Relaxed structures: I4/mmm Ca4Sb2O(001) on I-42d AgGaTe2(101)

4 cells of Ca4Sb2O(001) on 2 of AgGaTe2(101), with [1-10] along [010]; the film is strained by +2.9% and −4.5% in the plane and +0.7% along its normal. The learned potential PET-MAD placed the film on the substrate, for up to three pairs of terminations. DFT then relaxed up to 6 Å on each side of the interface, with the rest of the substrate held and the rest of the film rigid, and the same atoms of each slab alone.

The interface (16 Ag, 48 Ca, 16 Ga, 12 O, 24 Sb and 32 Te atoms), relaxed in r2SCAN+rVV10:
148
Lattice="6.3196 0 0 0 13.6224 0 0 0 60.48" pbc="T T F"
Te 1.66 1.263 7.814
Te 4.82 8.074 7.814
Te 1.593 5.488 8.755
Te 4.753 12.3 8.755
Ga 2.767 3.211 9.024
Ga 5.927 10.022 9.024
Ga 6.292 0.601 9.682
Ga 3.132 7.412 9.682
Te 4.864 2.736 10.446
Te 1.704 9.548 10.446
Ag 0.142 4.957 11.062
Ag 3.301 11.768 11.062
Te 1.432 0.058 11.822
Te 4.592 6.869 11.822
Ag 3.129 2.126 12.526
Ag 6.289 8.937 12.526
Te 1.58 4.276 13.34
Te 4.74 11.087 13.34
Ga 3.16 6.293 13.941
Ga 0 13.104 13.941
Te 4.852 1.551 14.641
Te 1.692 8.362 14.641
Ga 0 3.62 15.341
Ga 3.16 10.432 15.341
Te 4.74 5.638 15.941
Te 1.58 12.449 15.941
Ag 3.16 0.948 16.74
Ag 0 7.759 16.74
Te 1.468 3.017 17.44
Te 4.628 9.828 17.44
Ag 3.16 5.086 18.14
Ag 0 11.897 18.14
Te 4.74 0.396 18.939
Te 1.58 7.207 18.939
Ga 0 2.414 19.539
Ga 3.16 9.225 19.539
Te 4.852 4.483 20.239
Te 1.692 11.294 20.239
Ga 0 6.552 20.939
Ga 3.16 13.363 20.939
Te 1.58 1.758 21.54
Te 4.74 8.569 21.54
Ag 3.16 3.88 22.339
Ag 0 10.691 22.339
Te 1.468 5.949 23.038
Te 4.628 12.76 23.038
Ag 0 1.207 23.738
Ag 3.16 8.018 23.738
Te 4.85 3.405 24.428
Te 1.561 10.164 24.505
Ga 0.019 5.445 25.18
Ga 3.166 12.136 25.163
Te 1.742 0.638 25.815
Te 4.778 7.416 25.962
Ga 3.215 2.778 26.345
Ga 0.046 9.46 26.522
Te 1.858 4.937 27.027
Te 4.63 11.396 27.271
Ag 5.93 0.162 27.417
Te 4.536 2.255 28.473
Ag 3.656 6.948 28.529
Te 1.417 8.766 28.563
Ag 0.291 3.981 28.969
Ag 5.08 9.028 29.878
Ca 2.918 11.213 30.178
Ca 3.326 3.685 30.988
Ca 0.029 0.483 31.143
Ca 0.333 6.897 31.127
Sb 3.461 7.066 31.348
Sb 0.021 10.868 31.491
Sb 3.193 0.409 31.576
Sb 0.194 3.769 31.654
O 0.208 7.212 33.579
Ca 4.879 8.984 33.642
Ca 1.734 8.977 33.704
O 0.099 0.416 33.825
Ca 1.726 2.074 33.837
Ca 4.848 2.086 33.84
Ca 1.782 5.495 33.837
Ca 4.917 5.504 33.797
Ca 1.673 12.3 33.806
Ca 4.789 12.326 33.811
O 3.322 3.814 33.888
O 3.275 10.597 34.072
Sb 3.296 0.402 36.041
Sb 0.137 3.808 36.041
Sb 3.296 7.213 36.041
Sb 0.137 10.619 36.041
Ca 0.136 0.403 36.482
Ca 3.296 3.808 36.482
Ca 0.136 7.214 36.482
Ca 3.296 10.619 36.482
Ca 3.296 0.404 39.226
Ca 0.136 3.81 39.226
Ca 3.296 7.216 39.226
Ca 0.136 10.621 39.226
Sb 0.136 0.403 39.668
Sb 3.296 3.808 39.668
Sb 0.136 7.214 39.668
Sb 3.296 10.62 39.668
O 3.295 0.405 41.946
Ca 1.715 2.105 41.947
Ca 4.877 2.106 41.946
O 0.136 3.81 41.946
Ca 1.717 5.511 41.946
Ca 4.875 5.511 41.947
O 3.295 7.216 41.946
Ca 1.715 8.916 41.947
Ca 4.877 8.917 41.946
O 0.136 10.621 41.946
Ca 1.717 12.323 41.946
Ca 4.875 12.322 41.947
Sb 0.137 0.402 44.225
Sb 3.296 3.808 44.225
Sb 0.137 7.213 44.225
Sb 3.296 10.619 44.225
Ca 3.296 0.403 44.665
Ca 0.136 3.808 44.665
Ca 3.296 7.214 44.665
Ca 0.136 10.619 44.665
Ca 0.136 0.404 47.409
Ca 3.296 3.81 47.409
Ca 0.136 7.216 47.409
Ca 3.296 10.621 47.409
Sb 3.296 0.403 47.852
Sb 0.136 3.808 47.852
Sb 3.296 7.214 47.852
Sb 0.136 10.62 47.852
Ca 1.717 2.104 50.134
Ca 4.876 2.104 50.134
Ca 1.716 5.51 50.134
Ca 4.877 5.509 50.134
Ca 1.717 8.915 50.134
Ca 4.876 8.915 50.134
Ca 1.716 12.321 50.134
Ca 4.877 12.321 50.134
O 0.136 0.403 50.198
O 3.296 3.808 50.198
O 0.136 7.214 50.198
O 3.296 10.62 50.198
Sb 3.295 0.402 52.437
Sb 0.135 3.808 52.437
Sb 3.295 7.213 52.437
Sb 0.135 10.619 52.437
Ca 0.136 0.403 52.686
Ca 3.296 3.809 52.686
Ca 0.136 7.214 52.686
Ca 3.296 10.62 52.686

The strained slab of I4/mmm Ca4Sb2O(001) alone (48 Ca, 12 O and 24 Sb atoms), relaxed in r2SCAN+rVV10:
84
Lattice="6.3196 0 0 0 13.6224 0 0 0 34.56" pbc="T T F"
Ca 0.123 0.42 6.539
Ca 3.283 3.826 6.537
Ca 0.121 7.235 6.534
Ca 3.286 10.643 6.538
Sb 3.282 0.42 6.789
Sb 0.122 3.825 6.786
Sb 3.281 7.236 6.787
Sb 0.123 10.638 6.787
O 0.123 0.421 9.024
O 3.283 3.826 9.02
O 0.122 7.232 9.021
O 3.283 10.64 9.027
Ca 1.705 2.123 9.091
Ca 4.863 2.122 9.091
Ca 1.703 5.529 9.09
Ca 4.865 5.528 9.089
Ca 1.702 8.933 9.089
Ca 4.862 8.934 9.092
Ca 1.704 12.34 9.093
Ca 4.866 12.34 9.094
Sb 3.282 0.422 11.381
Sb 0.122 3.828 11.381
Sb 3.282 7.233 11.381
Sb 0.122 10.639 11.381
Ca 0.122 0.422 11.821
Ca 3.282 3.828 11.821
Ca 0.122 7.234 11.821
Ca 3.282 10.639 11.821
Ca 3.282 0.424 14.565
Ca 0.122 3.83 14.565
Ca 3.282 7.235 14.565
Ca 0.122 10.641 14.565
Sb 0.122 0.423 15.008
Sb 3.281 3.828 15.008
Sb 0.122 7.234 15.008
Sb 3.281 10.639 15.008
O 3.281 0.425 17.286
Ca 1.701 2.125 17.286
Ca 4.863 2.126 17.285
O 0.121 3.83 17.286
Ca 1.703 5.531 17.285
Ca 4.861 5.53 17.286
O 3.281 7.236 17.286
Ca 1.701 8.936 17.286
Ca 4.863 8.937 17.285
O 0.121 10.641 17.286
Ca 1.703 12.342 17.285
Ca 4.861 12.342 17.286
Sb 0.122 0.422 19.564
Sb 3.282 3.828 19.564
Sb 0.122 7.233 19.564
Sb 3.282 10.639 19.564
Ca 3.282 0.422 20.005
Ca 0.122 3.828 20.005
Ca 3.282 7.234 20.005
Ca 0.122 10.639 20.005
Ca 0.122 0.424 22.749
Ca 3.282 3.83 22.749
Ca 0.122 7.235 22.749
Ca 3.282 10.641 22.749
Sb 3.281 0.423 23.191
Sb 0.122 3.828 23.191
Sb 3.281 7.234 23.191
Sb 0.122 10.639 23.191
O 0.122 0.423 25.538
Ca 1.703 2.124 25.473
Ca 4.862 2.124 25.473
O 3.282 3.828 25.538
Ca 1.702 5.53 25.473
Ca 4.862 5.529 25.473
O 0.122 7.234 25.538
Ca 1.703 8.935 25.473
Ca 4.862 8.935 25.473
O 3.282 10.639 25.538
Ca 1.702 12.341 25.473
Ca 4.862 12.34 25.473
Sb 3.281 0.422 27.776
Sb 0.121 3.828 27.776
Sb 3.281 7.233 27.776
Sb 0.121 10.639 27.776
Ca 0.122 0.423 28.026
Ca 3.282 3.828 28.026
Ca 0.122 7.234 28.026
Ca 3.282 10.64 28.026

The interface (16 Ag, 48 Ca, 16 Ga, 12 O, 24 Sb and 32 Te atoms), relaxed in r2SCAN+rVV10:
148
Lattice="6.3196 0 0 0 13.6224 0 0 0 60.48" pbc="T T F"
Te 4.111 4.024 7.795
Te 0.951 10.836 7.795
Ag 6.155 2.561 8.519
Ag 2.995 9.372 8.519
Ag 5.965 5.405 9.224
Ag 2.805 12.217 9.224
Te 1.735 1.196 9.706
Te 4.894 8.007 9.706
Ga 3.245 3.361 10.155
Ga 0.085 10.172 10.155
Te 1.73 5.393 10.97
Te 4.889 12.204 10.97
Ga 0.014 0.698 11.648
Ga 3.174 7.51 11.648
Te 4.747 2.707 12.236
Te 1.588 9.518 12.236
Ag 0 4.827 13.053
Ag 3.16 11.638 13.053
Te 1.468 0.085 13.753
Te 4.628 6.896 13.753
Ag 3.16 2.155 14.453
Ag 0 8.966 14.453
Te 1.58 4.276 15.251
Te 4.74 11.087 15.251
Ga 3.16 6.293 15.852
Ga 0 13.104 15.852
Te 4.852 1.551 16.552
Te 1.692 8.362 16.552
Ga 0 3.62 17.252
Ga 3.16 10.432 17.252
Te 4.74 5.638 17.852
Te 1.58 12.449 17.852
Ag 3.16 0.948 18.651
Ag 0 7.759 18.651
Te 1.468 3.017 19.351
Te 4.628 9.828 19.351
Ag 3.16 5.086 20.051
Ag 0 11.897 20.051
Te 4.74 0.396 20.85
Te 1.58 7.207 20.85
Ga 0 2.414 21.451
Ga 3.16 9.225 21.451
Te 4.852 4.483 22.15
Te 1.692 11.294 22.15
Ga 0 6.552 22.85
Ga 3.16 13.363 22.85
Te 1.58 1.758 23.451
Te 4.74 8.569 23.451
Ag 3.135 3.901 24.295
Ag 0.112 10.634 24.402
Te 4.712 12.843 24.871
Te 1.474 6.035 24.959
Ag 0.15 1.242 25.779
Ag 3.355 7.989 25.791
Te 4.731 3.265 26.475
Te 1.745 10.058 26.608
Ga 5.274 9.798 26.821
Ga 6.217 5.37 26.948
Ga 3.174 12.248 26.916
Te 1.758 0.55 27.95
Te 4.902 7.36 28.077
Ga 3.211 2.673 28.61
Te 5.209 11.796 28.638
Te 1.46 4.574 28.843
Ca 6.149 9.42 30.591
Ca 3.079 6.463 30.785
Ca 3.011 12.835 30.758
Ca 0.024 2.853 31.165
Sb 3.226 2.707 31.384
Sb 3.005 9.603 31.467
Sb 6.208 13.006 31.522
Sb 6.2 6.288 31.593
O 6.294 2.809 33.611
Ca 4.671 4.562 33.741
Ca 4.681 1.049 33.75
Ca 1.534 1.061 33.76
Ca 1.517 4.574 33.781
Ca 1.478 7.945 33.796
Ca 4.631 7.955 33.801
Ca 1.484 11.277 33.768
Ca 4.638 11.281 33.761
O 3.074 13.011 33.935
O 3.079 6.214 33.958
O 6.222 9.625 34.053
Sb 3.081 2.806 36.007
Sb 6.24 6.212 36.007
Sb 3.081 9.618 36.007
Sb 6.24 13.023 36.007
Ca 6.24 2.807 36.448
Ca 3.08 6.212 36.448
Ca 6.24 9.618 36.448
Ca 3.08 13.023 36.448
Ca 3.08 2.808 39.192
Ca 6.24 6.214 39.192
Ca 3.08 9.62 39.192
Ca 6.24 13.025 39.192
Sb 6.24 2.807 39.634
Sb 3.08 6.213 39.634
Sb 6.24 9.618 39.634
Sb 3.08 13.024 39.634
Ca 1.502 1.104 41.912
Ca 4.659 1.103 41.913
O 3.08 2.809 41.913
Ca 1.499 4.509 41.913
Ca 4.662 4.51 41.912
O 6.24 6.214 41.913
Ca 1.502 7.915 41.912
Ca 4.659 7.915 41.913
O 3.08 9.62 41.913
Ca 1.499 11.32 41.913
Ca 4.662 11.321 41.912
O 6.24 13.026 41.913
Sb 6.24 2.806 44.191
Sb 3.081 6.212 44.191
Sb 6.24 9.618 44.191
Sb 3.081 13.023 44.191
Ca 3.08 2.807 44.631
Ca 6.24 6.212 44.631
Ca 3.08 9.618 44.631
Ca 6.24 13.023 44.631
Ca 6.24 2.808 47.375
Ca 3.08 6.214 47.375
Ca 6.24 9.62 47.375
Ca 3.08 13.025 47.375
Sb 3.08 2.807 47.818
Sb 6.24 6.213 47.818
Sb 3.08 9.618 47.818
Sb 6.24 13.024 47.818
Ca 1.5 1.103 50.1
Ca 4.661 1.102 50.1
Ca 1.501 4.508 50.1
Ca 4.66 4.508 50.1
Ca 1.5 7.914 50.1
Ca 4.661 7.914 50.1
Ca 1.501 11.319 50.1
Ca 4.66 11.319 50.1
O 6.24 2.807 50.165
O 3.08 6.213 50.165
O 6.24 9.618 50.165
O 3.08 13.024 50.165
Sb 3.08 2.806 52.403
Sb 6.239 6.212 52.403
Sb 3.08 9.618 52.403
Sb 6.239 13.023 52.403
Ca 6.24 2.807 52.652
Ca 3.08 6.213 52.652
Ca 6.24 9.618 52.652
Ca 3.08 13.024 52.652
